Relaxed surfaces of Rh2PdNb4Te12 (C2/m)

Miller indices refer to the conventional cell with roughly a = 14.2 Å, b = 3.7 Å, c = 20.7 Å, beta = 109.8°. A slab's termination, or an adsorbate's site, needn't be the most stable one. Unless it was free, the lattice is the bulk crystal's, which may come from another functional.

A (20-1) slab (8 Nb, 2 Pd, 4 Rh and 24 Te atoms), relaxed in r2SCAN+rVV10:
38
Lattice="3.6822 0 0 1.8411 19.5179 0 0 0 27.5112" pbc="T T F"
Te 1.841 4.51 7.375
Te 3.682 7.703 7.473
Te 3.682 1.417 8.097
Te 1.841 10.685 8.86
Te 1.841 17.264 8.917
Rh 3.682 5.521 8.958
Nb 1.841 7.834 9.522
Te 3.682 14.061 9.531
Nb 1.841 2.937 9.595
Pd 1.841 19.488 10.276
Nb 3.682 11.635 10.83
Te 1.841 5.461 10.891
Nb 3.682 16.542 10.92
Te 3.682 8.796 11.452
Rh 1.841 13.929 11.455
Te 3.682 2.223 11.596
Te 1.841 18.028 12.453
Te 1.841 11.705 12.874
Te 3.682 14.88 13.075
Te 3.682 4.571 14.436
Te 1.841 7.746 14.638
Te 1.841 1.423 15.058
Te 3.682 17.228 15.915
Rh 1.841 5.521 16.056
Te 3.682 10.654 16.059
Nb 3.682 2.909 16.591
Te 1.841 13.989 16.62
Nb 3.682 7.816 16.681
Pd 3.682 19.481 17.235
Nb 1.841 16.513 17.917
Te 3.682 5.39 17.98
Nb 1.841 11.616 17.989
Te 1.841 2.187 18.594
Rh 3.682 13.93 18.553
Te 1.841 8.766 18.651
Te 3.682 18.034 19.415
Te 3.682 11.747 20.038
Te 1.841 14.94 20.136

A (40-1) slab (12 Nb, 3 Pd, 6 Rh and 36 Te atoms), relaxed in r2SCAN+rVV10:
57
Lattice="3.6822 0 0 1.8411 39.6012 0 0 0 29.8101" pbc="T T F"
Te 1.841 28.796 7.573
Te 3.682 25.568 7.902
Te 1.841 22.592 9.073
Rh 1.841 26.773 9.323
Nb 3.682 29.13 9.596
Nb 3.682 24.334 10.313
Te 1.841 19.104 10.53
Te 3.682 9.527 10.946
Te 1.841 30.719 10.918
Te 1.841 6.385 11.339
Te 3.682 27.048 11.252
Pd 1.841 21.537 11.47
Te 1.841 12.653 11.735
Te 3.682 16.063 11.747
Te 1.841 23.968 12.403
Te 3.682 3.437 12.515
Nb 3.682 18.758 12.632
Rh 3.682 7.614 12.753
Nb 1.841 10.005 12.946
Nb 3.682 13.925 13.495
Rh 1.841 16.298 13.657
Nb 1.841 5.164 13.77
Te 1.841 20.493 13.871
Te 1.841 39.554 13.938
Te 3.682 29.961 14.318
Te 1.841 7.856 14.668
Te 3.682 11.274 14.711
Te 1.841 26.827 14.749
Pd 3.682 2.378 14.905
Te 3.682 17.531 15.061
Te 1.841 33.084 15.099
Te 3.682 36.502 15.143
Te 1.841 14.397 15.492
Te 3.682 4.804 15.872
Te 3.682 23.865 15.939
Nb 3.682 39.194 16.04
Rh 3.682 28.061 16.153
Nb 1.841 30.433 16.315
Nb 3.682 34.353 16.865
Rh 1.841 36.744 17.057
Nb 1.841 25.6 17.178
Te 3.682 1.32 17.295
Te 3.682 20.39 17.407
Te 1.841 28.295 18.063
Te 3.682 31.705 18.075
Pd 3.682 22.821 18.34
Te 3.682 37.973 18.471
Te 1.841 17.31 18.558
Te 3.682 13.639 18.892
Te 1.841 34.831 18.864
Te 3.682 25.254 19.28
Nb 1.841 20.024 19.497
Nb 1.841 15.228 20.214
Rh 3.682 17.586 20.487
Te 3.682 21.766 20.737
Te 1.841 18.791 21.908
Te 3.682 15.562 22.238

A (40-3) slab (12 Nb, 3 Pd, 6 Rh and 36 Te atoms), relaxed in r2SCAN+rVV10:
57
Lattice="3.6822 0 0 1.8411 39.7338 0 0 0 27.3226" pbc="T T F"
Te 1.841 30.911 7.531
Te 1.841 4.983 8.244
Te 3.682 1.8 8.392
Te 3.682 34.52 8.514
Te 1.841 37.772 8.539
Te 3.682 8.101 8.936
Nb 3.682 31.964 9.301
Rh 3.682 5.68 9.988
Nb 1.841 3.027 10.136
Pd 1.841 39.713 10.274
Rh 1.841 34.071 10.408
Nb 3.682 36.706 10.382
Te 1.841 10.766 10.845
Nb 1.841 7.852 10.974
Te 1.841 31.539 11.305
Te 3.682 24.207 11.633
Te 1.841 21.011 11.762
Te 1.841 5.265 11.877
Te 3.682 1.961 11.971
Te 1.841 17.228 11.956
Te 3.682 13.947 12.063
Te 3.682 34.664 12.168
Te 1.841 37.886 12.159
Te 1.841 27.328 12.332
Nb 3.682 11.346 12.948
Te 3.682 8.446 13.047
Rh 1.841 24.9 13.376
Nb 3.682 22.235 13.509
Pd 1.841 19.208 13.661
Nb 3.682 16.181 13.813
Rh 1.841 13.516 13.946
Te 3.682 29.97 14.275
Nb 3.682 27.07 14.375
Te 1.841 11.089 14.99
Te 1.841 0.53 15.164
Te 3.682 3.752 15.155
Te 3.682 24.469 15.26
Te 1.841 21.188 15.366
Te 1.841 33.151 15.446
Te 3.682 36.455 15.352
Te 1.841 17.405 15.561
Te 3.682 14.209 15.69
Te 1.841 6.877 16.017
Nb 1.841 30.565 16.348
Te 1.841 27.65 16.478
Nb 3.682 1.711 16.94
Rh 1.841 4.345 16.914
Pd 3.682 38.437 17.049
Nb 1.841 35.389 17.186
Rh 3.682 32.736 17.334
Nb 3.682 6.452 18.022
Te 3.682 30.316 18.387
Te 1.841 0.644 18.783
Te 3.682 3.897 18.809
Te 3.682 36.617 18.931
Te 1.841 33.434 19.079
Te 1.841 7.505 19.792
